Relaxed surfaces of CuPd7S8 (P-4)

Miller indices refer to the conventional cell with roughly a = 6.5 Å, c = 6.6 Å. A slab's termination, or an adsorbate's site, needn't be the most stable one. Unless it was free, the lattice is the bulk crystal's, which may come from another functional.

A (100) slab with H added as an adsorbate (4 Cu, 1 H, 28 Pd and 32 S atoms), relaxed in r2SCAN with the first 32 atoms held:
65
Lattice="9.2623 0 0 -0.2675 9.2584 0 0 0 26.8859" pbc="T T F"
S 3.952 3.127 6.045
S 8.45 7.756 6.045
S 5.782 0.702 6.27
S 1.017 5.331 6.27
Pd 1.851 3.309 6.849
Pd 6.348 7.938 6.849
Pd 3.663 1.157 7.309
Pd 8.161 5.786 7.309
Pd 6.874 2.212 7.622
Pd 2.109 6.842 7.622
Cu 4.72 4.402 7.666
Cu -0.045 9.031 7.666
S 1.568 1.345 8.57
S 6.066 5.974 8.57
S 8.147 3.85 8.738
S 3.382 8.479 8.738
Pd 1.158 3.605 9.346
Pd 5.655 8.234 9.346
S 6.112 1.323 9.546
S 3.538 3.833 9.526
S 1.347 5.953 9.546
S 8.035 8.462 9.526
Pd 2.349 0.042 10.573
Pd 6.846 4.671 10.573
Pd 8.076 1.153 10.784
Pd 3.311 5.782 10.784
Pd 4.523 2.28 10.994
Pd 9.021 6.909 10.994
S 0.768 0.982 12.042
S 7.849 3.111 12.022
S 5.266 5.611 12.042
S 3.084 7.74 12.022
Pd 0.922 3.313 12.346
Pd 5.416 7.942 12.343
S 5.411 0.976 12.76
S 3.231 3.122 12.785
S 0.654 5.602 12.759
S 7.725 7.745 12.771
Cu 9.258 0.019 13.991
Pd 3.45 1.154 14.011
Pd 6.902 2.292 14.014
Cu 4.471 4.648 14.043
Pd 7.947 5.773 13.993
Pd 2.151 6.908 14.015
S 8.2 3.818 15.237
S 5.983 5.942 15.234
S 3.437 8.452 15.234
S 1.473 1.289 15.252
Pd 1.206 3.576 15.602
Pd 5.71 8.213 15.594
S 8.029 8.441 15.906
S 6.072 1.277 15.97
S 3.503 3.806 16
S 1.341 5.888 15.976
Pd 2.368 0.011 17.013
Pd 6.899 4.673 16.994
Pd 7.975 1.034 17.252
Pd 3.239 5.692 17.309
Pd 0.243 7.388 17.325
Pd 5.118 2.838 17.474
S 0.523 0.184 18.467
S 7.253 2.858 18.496
S 5.095 4.958 18.491
S 3.152 7.787 18.489
H 2.257 7.628 19.488

A (100) slab with H added as an adsorbate (4 Cu, 1 H, 28 Pd and 32 S atoms), relaxed in r2SCAN with the first 32 atoms held:
65
Lattice="9.2623 0 0 -0.2675 9.2584 0 0 0 26.8859" pbc="T T F"
S 3.952 3.127 6.045
S 8.45 7.756 6.045
S 5.782 0.702 6.27
S 1.017 5.331 6.27
Pd 1.851 3.309 6.849
Pd 6.348 7.938 6.849
Pd 3.663 1.157 7.309
Pd 8.161 5.786 7.309
Pd 6.874 2.212 7.622
Pd 2.109 6.842 7.622
Cu 4.72 4.402 7.666
Cu -0.045 9.031 7.666
S 1.568 1.345 8.57
S 6.066 5.974 8.57
S 8.147 3.85 8.738
S 3.382 8.479 8.738
Pd 1.158 3.605 9.346
Pd 5.655 8.234 9.346
S 6.112 1.323 9.546
S 3.538 3.833 9.526
S 1.347 5.953 9.546
S 8.035 8.462 9.526
Pd 2.349 0.042 10.573
Pd 6.846 4.671 10.573
Pd 8.076 1.153 10.784
Pd 3.311 5.782 10.784
Pd 4.523 2.28 10.994
Pd 9.021 6.909 10.994
S 0.768 0.982 12.042
S 7.849 3.111 12.022
S 5.266 5.611 12.042
S 3.084 7.74 12.022
Pd 0.921 3.315 12.347
Pd 5.42 7.941 12.343
S 5.425 0.975 12.753
S 3.235 3.132 12.764
S 0.645 5.607 12.762
S 7.73 7.749 12.776
Cu 9.249 0.031 14.019
Pd 3.462 1.166 13.982
Pd 6.898 2.295 14.025
Cu 4.483 4.656 14.016
Pd 7.944 5.784 14.011
Pd 2.12 6.941 14.012
S 1.49 1.353 15.22
S 5.975 5.957 15.239
S 3.435 8.468 15.216
S 8.164 3.828 15.265
Pd 1.179 3.618 15.585
Pd 5.698 8.231 15.595
S 3.486 3.805 15.915
S 6.036 1.285 15.983
S 1.278 5.948 15.971
S 8.016 8.46 15.952
Pd 2.503 0.085 16.979
Pd 6.82 4.666 17.011
Pd 3.197 5.676 17.237
Pd 7.872 1.068 17.306
Pd 0.375 7.534 17.437
Pd 5.006 2.841 17.457
S 0.624 0.495 18.383
S 7.109 2.867 18.536
S 5.011 4.965 18.484
S 2.517 7.525 18.455
H 0.773 0.323 19.716

A (100) slab (4 Cu, 28 Pd and 32 S atoms), relaxed in r2SCAN with the first 32 atoms held:
64
Lattice="9.2623 0 0 -0.2675 9.2584 0 0 0 26.8859" pbc="T T F"
S 3.952 3.127 6.045
S 8.45 7.756 6.045
S 5.782 0.702 6.27
S 1.017 5.331 6.27
Pd 1.851 3.309 6.849
Pd 6.348 7.938 6.849
Pd 3.663 1.157 7.309
Pd 8.161 5.786 7.309
Pd 6.874 2.212 7.622
Pd 2.109 6.842 7.622
Cu 4.72 4.402 7.666
Cu -0.045 9.031 7.666
S 1.568 1.345 8.57
S 6.066 5.974 8.57
S 8.147 3.85 8.738
S 3.382 8.479 8.738
Pd 1.158 3.605 9.346
Pd 5.655 8.234 9.346
S 6.112 1.323 9.546
S 3.538 3.833 9.526
S 1.347 5.953 9.546
S 8.035 8.462 9.526
Pd 2.349 0.042 10.573
Pd 6.846 4.671 10.573
Pd 8.076 1.153 10.784
Pd 3.311 5.782 10.784
Pd 4.523 2.28 10.994
Pd 9.021 6.909 10.994
S 0.768 0.982 12.042
S 7.849 3.111 12.022
S 5.266 5.611 12.042
S 3.084 7.74 12.022
Pd 0.921 3.316 12.345
Pd 5.418 7.945 12.345
S 5.411 0.975 12.76
S 3.232 3.12 12.774
S 0.646 5.604 12.759
S 7.73 7.749 12.774
Cu 9.245 0.022 14.017
Pd 3.444 1.152 14.003
Pd 6.898 2.294 14.013
Cu 4.479 4.652 14.017
Pd 7.94 5.779 14
Pd 2.132 6.924 14.013
S 1.472 1.328 15.227
S 8.179 3.825 15.245
S 5.97 5.957 15.226
S 3.414 8.454 15.246
Pd 1.192 3.603 15.571
Pd 5.69 8.232 15.57
S 3.505 3.802 15.926
S 8.004 8.43 15.925
S 6.052 1.288 15.964
S 1.285 5.917 15.964
Pd 2.36 0.051 16.998
Pd 6.859 4.682 16.996
Pd 7.955 1.043 17.26
Pd 3.19 5.674 17.258
Pd 5.079 2.856 17.453
Pd 0.314 7.484 17.455
S 0.547 0.352 18.477
S 7.208 2.867 18.49
S 5.045 4.984 18.474
S 2.443 7.495 18.492

A (100) slab with S added as an adsorbate (4 Cu, 28 Pd and 33 S atoms), relaxed in r2SCAN with the first 32 atoms held:
65
Lattice="9.2623 0 0 -0.2675 9.2584 0 0 0 26.8859" pbc="T T F"
S 0.536 0.354 5.909
S 7.199 2.867 5.894
S 5.034 4.984 5.909
S 2.434 7.496 5.894
Pd 5.069 2.857 6.932
Pd 0.305 7.486 6.932
Pd 7.948 1.048 7.131
Pd 3.184 5.678 7.131
Pd 2.351 0.055 7.384
Pd 6.849 4.685 7.384
S 6.045 1.296 8.424
S 1.28 5.925 8.424
S 3.501 3.805 8.463
S 7.998 8.434 8.463
Pd 1.185 3.61 8.821
Pd 5.682 8.239 8.821
S 8.17 3.833 9.137
S 3.406 8.463 9.137
S 1.463 1.331 9.155
S 5.96 5.961 9.155
Cu 0 0 10.375
Pd 3.435 1.162 10.375
Pd 6.88 2.315 10.375
Cu 4.497 4.629 10.375
Pd 7.933 5.791 10.375
Pd 2.115 6.944 10.375
S 5.393 0.985 11.621
S 3.221 3.124 11.615
S 0.629 5.615 11.621
S 7.718 7.753 11.615
Pd 0.915 3.317 12.042
Pd 5.412 7.947 12.042
S 0.788 0.978 12.403
S 7.841 3.132 12.404
S 5.293 5.605 12.377
S 3.078 7.758 12.39
Pd 4.484 2.243 13.355
Pd 9.002 6.901 13.391
Pd 8.068 1.167 13.624
Pd 3.317 5.773 13.591
Pd 2.373 0.041 13.935
Pd 6.865 4.673 13.931
S 3.486 3.765 14.746
S 6.033 1.3 14.782
S 1.312 5.853 14.762
S 8.011 8.44 14.815
Pd 5.657 8.227 15.057
Pd 1.184 3.552 15.158
S 8.148 3.813 15.71
S 3.371 8.365 15.727
S 1.534 1.299 15.777
S 6.005 5.979 15.783
Cu 4.519 4.543 16.597
Pd 2.126 6.61 16.74
Cu 9.047 0.163 16.81
Pd 7.001 2.04 16.801
Pd 3.597 1.08 17.07
Pd 8.044 5.777 17.085
Pd 5.928 7.811 17.659
Pd 1.412 3.063 17.968
S 3.687 3.222 18.094
S 0.839 5.294 18.119
S 5.64 0.686 18.168
S 8.091 7.797 18.237
S 8.723 1.896 18.325

A (100) slab with S added as an adsorbate (4 Cu, 28 Pd and 33 S atoms), relaxed in r2SCAN with the first 32 atoms held:
65
Lattice="9.2623 0 0 -0.2675 9.2584 0 0 0 26.8859" pbc="T T F"
S 0.536 0.354 5.909
S 7.199 2.867 5.894
S 5.034 4.984 5.909
S 2.434 7.496 5.894
Pd 5.069 2.857 6.932
Pd 0.305 7.486 6.932
Pd 7.948 1.048 7.131
Pd 3.184 5.678 7.131
Pd 2.351 0.055 7.384
Pd 6.849 4.685 7.384
S 6.045 1.296 8.424
S 1.28 5.925 8.424
S 3.501 3.805 8.463
S 7.998 8.434 8.463
Pd 1.185 3.61 8.821
Pd 5.682 8.239 8.821
S 8.17 3.833 9.137
S 3.406 8.463 9.137
S 1.463 1.331 9.155
S 5.96 5.961 9.155
Cu 0 0 10.375
Pd 3.435 1.162 10.375
Pd 6.88 2.315 10.375
Cu 4.497 4.629 10.375
Pd 7.933 5.791 10.375
Pd 2.115 6.944 10.375
S 5.393 0.985 11.621
S 3.221 3.124 11.615
S 0.629 5.615 11.621
S 7.718 7.753 11.615
Pd 0.915 3.317 12.042
Pd 5.412 7.947 12.042
S 0.802 0.983 12.399
S 7.84 3.143 12.418
S 5.278 5.612 12.402
S 3.07 7.768 12.412
Pd 4.497 2.248 13.367
Pd 8.972 6.882 13.363
Pd 8.089 1.157 13.606
Pd 3.274 5.768 13.6
Pd 2.372 0.074 13.952
Pd 6.857 4.699 13.965
S 6.09 1.254 14.769
S 3.434 3.756 14.765
S 1.263 5.85 14.759
S 7.998 8.407 14.767
Pd 5.632 8.187 14.97
Pd 1.054 3.498 15.071
S 3.384 8.419 15.676
S 8.028 3.792 15.794
S 6.026 5.977 15.818
S 1.512 1.254 15.897
Cu 4.587 4.355 16.55
Pd 2.051 6.769 16.693
Cu -0.096 8.866 16.682
Pd 6.425 2.257 16.817
Pd 8.137 5.762 17.126
Pd 3.588 0.964 17.228
Pd 2.202 3.424 17.359
Pd 6.309 7.845 17.462
S 1.011 5.274 18.068
S 5.681 0.507 18.173
S 8.371 7.717 18.387
S 5.395 3.714 18.527
S 3.623 2.696 18.923

A (100) slab (4 Cu, 28 Pd and 32 S atoms), relaxed in r2SCAN with the first 32 atoms held:
64
Lattice="9.2623 0 0 -0.2675 9.2584 0 0 0 26.8859" pbc="T T F"
S 0.536 0.354 5.909
S 7.199 2.867 5.894
S 5.034 4.984 5.909
S 2.434 7.496 5.894
Pd 5.069 2.857 6.932
Pd 0.305 7.486 6.932
Pd 7.948 1.048 7.131
Pd 3.184 5.678 7.131
Pd 2.351 0.055 7.384
Pd 6.849 4.685 7.384
S 6.045 1.296 8.424
S 1.28 5.925 8.424
S 3.501 3.805 8.463
S 7.998 8.434 8.463
Pd 1.185 3.61 8.821
Pd 5.682 8.239 8.821
S 8.17 3.833 9.137
S 3.406 8.463 9.137
S 1.463 1.331 9.155
S 5.96 5.961 9.155
Cu 0 0 10.375
Pd 3.435 1.162 10.375
Pd 6.88 2.315 10.375
Cu 4.497 4.629 10.375
Pd 7.933 5.791 10.375
Pd 2.115 6.944 10.375
S 5.393 0.985 11.621
S 3.221 3.124 11.615
S 0.629 5.615 11.621
S 7.718 7.753 11.615
Pd 0.915 3.317 12.042
Pd 5.412 7.947 12.042
S 0.797 0.983 12.403
S 7.836 3.142 12.414
S 5.294 5.612 12.403
S 3.072 7.771 12.413
Pd 4.486 2.257 13.364
Pd 8.984 6.886 13.364
Pd 8.074 1.149 13.605
Pd 3.309 5.778 13.605
Pd 2.374 0.073 13.966
Pd 6.872 4.703 13.967
S 6.061 1.239 14.748
S 1.295 5.868 14.748
S 3.483 3.764 14.764
S 7.981 8.394 14.763
Pd 1.115 3.538 15.024
Pd 5.612 8.168 15.022
S 8.131 3.786 15.72
S 3.366 8.415 15.718
S 1.508 1.296 15.892
S 6.005 5.927 15.891
Pd 6.828 2.105 16.707
Cu 4.61 4.328 16.663
Pd 2.064 6.734 16.707
Cu -0.153 8.953 16.665
Pd 3.633 1.101 17.133
Pd 8.132 5.731 17.136
Pd 1.779 3.225 17.542
Pd 6.279 7.854 17.539
S 5.758 0.638 18.102
S 0.995 5.27 18.104
S 3.889 3.097 18.336
S 8.386 7.726 18.34
